Hexagonal VHI from first principles

The formula and the starting structure were drawn at random, so another structure may well be more stable.

Method
The geometry is from PBE (GPAW, 500 eV cutoff) under symmetry constraints. Single-point runs followed with r2SCAN+rVV10 (VASP). Values from the machine-learned potential MACE-MPA-0 follow a separate relaxation.

Computing times, on virtual CPUs of a shared server
Method | k-points | One run
PBE (GPAW) | 9×9×5 | 2.5 min on 2 CPUs
r2SCAN+rVV10 (VASP) | 9×9×5 | not given
MACE-MPA-0 | n/a | under 1 s on 1 CPU
One run is the wall time to compute the 6-atom cell from scratch, at fixed geometry with those k-points, plus any analysis of its bands, orbitals and charges, which differs between methods.

A machine-learned potential finds that this structure, once disturbed, distorts and gains at least 77 meV per atom. The density of states is a broadened average over interpolated bands, and can be 20% or more from the value at the Fermi level itself. The formation energy's elemental references include the I2 molecule. Bulk VHI was computed with parallel spins. At its relaxed geometry under PBE, the lower of two antiparallel starts ends about 30 meV per magnetic atom higher, and no other order was tried.

Structure
The crystal is hexagonal (P63/mmc). Its primitive cell in extended XYZ format, in Å:
6
Lattice="4.7995 0 0 -2.3998 4.1565 0 0 0 7.1434" pbc="T T T"
H 0 0 0
H 0 0 3.572
V 0 0 1.786
V 0 0 5.358
I 2.4 1.385 1.786
I 0 2.771 5.358

Properties
Formation energy (eV/atom): PBE gives 0.112, MACE-MPA-0 gives 0.136
Spin moment per atom (μB): PBE gives 1.00, r2SCAN+rVV10 gives 1.00
Volume per atom (Å³): PBE gives 23.75, MACE-MPA-0 gives 23.58
Bulk modulus (GPa): MACE-MPA-0 gives 30
Density of states at E_F (states/eV per atom): PBE gives 1.24, r2SCAN+rVV10 gives 0.81

It has no band gap in PBE, and the states at the Fermi level are mainly V d.

Stability
At 0 K, MACE-MPA-0 finds it unstable, with imaginary vibration at the zone centre (down to 196i cm⁻¹). In PBE it is unstable against its elements.